Relaxed point defects in Co3Ir2 (C2/m)

Each is one defect in a periodic cell, named by the atoms that it adds and removes. Nearby atoms may have rearranged, and its site needn't be the most stable one. Unless it was free, the lattice is the bulk crystal's, which may come from another functional.

One Co vacancy (Co32Ir22, net moment 76 μB), relaxed in r2SCAN:
54
Lattice="-4.1575 -7.3286 -4.1421 4.0127 -1.8321 -8.306 8.2667 -1.8321 4.1348" pbc="T T T"
Co 0.659 -7.334 -10.774
Co 3.21 -7.327 -9.966
Ir 1.51 -9.157 -9.15
Ir 1.536 -5.476 -9.131
Co 3.975 -9.162 -8.329
Co -0.094 -7.329 -8.293
Co 4.022 -5.493 -8.315
Ir 2.398 -7.322 -7.453
Ir 6.499 -5.493 -7.463
Ir 6.508 -9.179 -7.449
Ir 2.399 -3.65 -7.441
Co 4.819 -7.323 -6.646
Co 0.71 -5.5 -6.639
Co 4.816 -3.653 -6.644
Co 3.244 -9.163 -5.817
Co -0.853 -7.318 -5.805
Co 7.355 -7.344 -5.821
Co 3.247 -5.48 -5.813
Co 7.361 -3.666 -5.824
Ir 5.7 -9.18 -5.018
Ir 1.577 -7.332 -5
Ir 5.68 -5.492 -5.009
Ir 9.792 -3.659 -5.003
Ir 1.588 -3.647 -5.003
Co 4.081 -7.359 -4.175
Co -0.031 -5.47 -4.163
Co 8.168 -5.499 -4.167
Co 4.058 -3.657 -4.156
Ir -1.693 -7.325 -3.292
Ir 6.549 -7.327 -3.314
Ir 2.445 -5.503 -3.306
Ir 6.554 -3.667 -3.31
Ir 2.444 -1.832 -3.323
Co 4.877 -9.157 -2.491
Co 0.757 -7.331 -2.502
Co 4.871 -5.492 -2.503
Co 0.769 -3.678 -2.482
Co 8.984 -3.663 -2.498
Co 4.869 -1.831 -2.51
Co 3.307 -7.332 -1.678
Co 7.408 -5.496 -1.676
Co 3.296 -3.677 -1.663
Ir 5.732 -7.325 -0.851
Ir 5.725 -3.665 -0.858
Ir 1.636 -1.832 -0.874
Ir 1.629 -5.529 -0.833
Co 4.112 -5.501 -0.01
Co 8.231 -3.666 -0.021
Co 4.108 -1.824 -0.008
Ir 6.592 -5.497 0.841
Ir 6.6 -1.837 0.837
Co 4.913 -3.659 1.655
Co 7.456 -3.663 2.465
Co 8.258 -1.836 4.12

One Ir vacancy (Co33Ir21, net moment 78.1 μB), relaxed in r2SCAN:
54
Lattice="-4.1575 -7.3286 -4.1421 4.0127 -1.8321 -8.306 8.2667 -1.8321 4.1348" pbc="T T T"
Co -0.109 -9.164 -12.425
Co 0.69 -7.352 -10.803
Co 3.203 -7.343 -9.982
Ir 1.54 -9.157 -9.223
Ir 1.529 -5.499 -9.156
Co 4.002 -9.163 -8.33
Co -0.088 -7.328 -8.289
Co 4.015 -5.5 -8.314
Ir 6.507 -9.165 -7.461
Ir 2.407 -7.324 -7.459
Ir 6.501 -5.464 -7.46
Ir 2.398 -3.671 -7.454
Co 4.848 -3.641 -6.655
Co 4.835 -7.336 -6.649
Co 0.716 -5.492 -6.639
Co 3.243 -9.157 -5.82
Co -0.871 -7.332 -5.798
Co 7.364 -7.337 -5.828
Co 3.251 -5.493 -5.82
Co 7.359 -3.642 -5.837
Co 3.269 -1.838 -5.824
Ir 5.682 -9.167 -5.008
Ir 1.538 -7.334 -4.992
Ir 5.681 -5.494 -5.005
Ir 1.555 -3.67 -4.992
Ir 9.802 -3.665 -5.006
Co 4.058 -7.331 -4.165
Co 8.174 -5.496 -4.178
Co 4.061 -3.665 -4.159
Co -0.078 -5.531 -4.137
Ir 6.554 -7.337 -3.314
Ir 2.436 -5.497 -3.307
Ir 6.555 -3.672 -3.32
Ir 2.441 -1.824 -3.307
Co 4.893 -1.837 -2.558
Co 4.874 -9.161 -2.483
Co 0.735 -7.323 -2.482
Co 4.878 -5.528 -2.465
Co 8.98 -3.664 -2.503
Co 0.775 -3.633 -2.461
Co 3.286 -7.326 -1.67
Co 7.397 -5.499 -1.682
Co 3.297 -3.659 -1.676
Ir 5.715 -3.644 -0.858
Ir 5.735 -7.373 -0.822
Ir 1.622 -5.498 -0.843
Ir 1.634 -1.791 -0.816
Co 4.108 -5.487 0
Co 8.207 -3.659 -0.01
Co 4.079 -1.798 0.014
Ir 6.599 -5.524 0.83
Ir 6.595 -1.824 0.84
Co 4.926 -3.662 1.646
Co 7.45 -3.666 2.472

Cu in place of one Co atom (Co32CuIr22, net moment 75.3 μB), relaxed in r2SCAN:
55
Lattice="-4.1575 -7.3286 -4.1421 4.0127 -1.8321 -8.306 8.2667 -1.8321 4.1348" pbc="T T T"
Co 0.674 -7.308 -10.768
Co 3.201 -7.324 -9.966
Ir 1.52 -9.162 -9.154
Ir 1.523 -5.495 -9.148
Co 4.015 -9.158 -8.304
Co -0.091 -7.327 -8.293
Co 4.018 -5.485 -8.303
Ir 6.499 -9.143 -7.457
Ir 2.404 -7.328 -7.455
Ir 6.514 -5.495 -7.461
Ir 2.388 -3.671 -7.447
Co 4.839 -7.334 -6.648
Co 0.732 -5.486 -6.639
Co 4.828 -3.684 -6.627
Co 3.252 -9.163 -5.814
Co -0.863 -7.331 -5.808
Co 7.362 -7.324 -5.823
Co 3.247 -5.495 -5.81
Co 7.376 -3.662 -5.821
Co 3.241 -1.829 -5.791
Ir 5.681 -9.154 -4.999
Ir 1.57 -7.326 -4.998
Ir 5.681 -5.49 -5.008
Ir 1.567 -3.664 -4.998
Ir 9.779 -3.659 -5.011
Co 4.066 -7.323 -4.158
Co 8.176 -5.493 -4.165
Co 4.065 -3.666 -4.151
Cu -4.153 -7.326 -4.141
Co -0.045 -5.495 -4.145
Ir -1.648 -7.328 -3.3
Ir 6.564 -7.324 -3.312
Ir 2.451 -5.497 -3.302
Ir 6.561 -3.661 -3.312
Ir 2.451 -1.834 -3.311
Co 4.889 -9.159 -2.519
Co 0.755 -7.325 -2.49
Co 4.884 -5.492 -2.5
Co 0.769 -3.663 -2.488
Co 8.994 -3.657 -2.502
Co 4.879 -1.825 -2.496
Co 3.303 -7.303 -1.684
Co 7.399 -5.501 -1.671
Co 3.292 -3.653 -1.662
Ir 5.743 -7.317 -0.863
Ir 5.727 -3.66 -0.855
Ir 1.631 -1.844 -0.853
Ir 1.617 -5.492 -0.848
Co 4.113 -5.503 -0.007
Co 8.222 -3.66 -0.018
Co 4.116 -1.83 -0.006
Ir 6.608 -5.493 0.838
Ir 6.61 -1.826 0.844
Co 4.93 -3.665 1.656
Co 7.457 -3.68 2.458

Cu in place of one Ir atom (Co33CuIr21, net moment 77.3 μB), relaxed in r2SCAN:
55
Lattice="-4.1575 -7.3286 -4.1421 4.0127 -1.8321 -8.306 8.2667 -1.8321 4.1348" pbc="T T T"
Co 0.669 -7.331 -10.789
Co 3.208 -7.339 -9.978
Ir 1.52 -9.159 -9.18
Ir 1.531 -5.499 -9.155
Co 4.006 -9.162 -8.318
Co -0.092 -7.326 -8.29
Co 4.014 -5.501 -8.31
Co 4.024 -1.834 -8.293
Ir 6.504 -9.162 -7.462
Ir 2.404 -7.325 -7.458
Ir 6.502 -5.482 -7.459
Ir 2.395 -3.67 -7.455
Co 4.829 -7.334 -6.646
Co 0.715 -5.495 -6.635
Co 4.826 -3.662 -6.642
Co 3.247 -9.159 -5.822
Co -0.863 -7.33 -5.81
Co 7.363 -7.334 -5.826
Co 3.25 -5.493 -5.819
Co 7.364 -3.65 -5.835
Co 3.262 -1.834 -5.823
Ir 5.681 -9.166 -5.006
Ir 1.552 -7.333 -4.995
Ir 5.682 -5.493 -5.006
Ir 1.56 -3.668 -4.994
Ir 9.796 -3.664 -5.007
Co 4.06 -7.33 -4.162
Co 8.172 -5.497 -4.172
Co 4.059 -3.664 -4.157
Co -0.058 -5.507 -4.146
Cu -1.662 -7.328 -3.313
Ir 6.553 -7.334 -3.313
Ir 2.437 -5.497 -3.307
Ir 6.556 -3.67 -3.319
Ir 2.442 -1.825 -3.305
Co 4.871 -9.16 -2.487
Co 0.754 -7.326 -2.482
Co 4.873 -5.512 -2.48
Co 8.98 -3.665 -2.503
Co 0.766 -3.649 -2.473
Co 4.884 -1.834 -2.527
Co 3.291 -7.326 -1.671
Co 7.402 -5.503 -1.681
Co 3.295 -3.661 -1.671
Ir 5.722 -3.653 -0.86
Ir 5.725 -7.344 -0.837
Ir 1.621 -5.5 -0.846
Ir 1.623 -1.818 -0.832
Co 4.108 -5.488 -0.001
Co 8.212 -3.66 -0.011
Co 4.1 -1.823 0.005
Ir 6.598 -5.507 0.834
Ir 6.598 -1.827 0.839
Co 4.921 -3.661 1.651
Co 7.453 -3.664 2.474
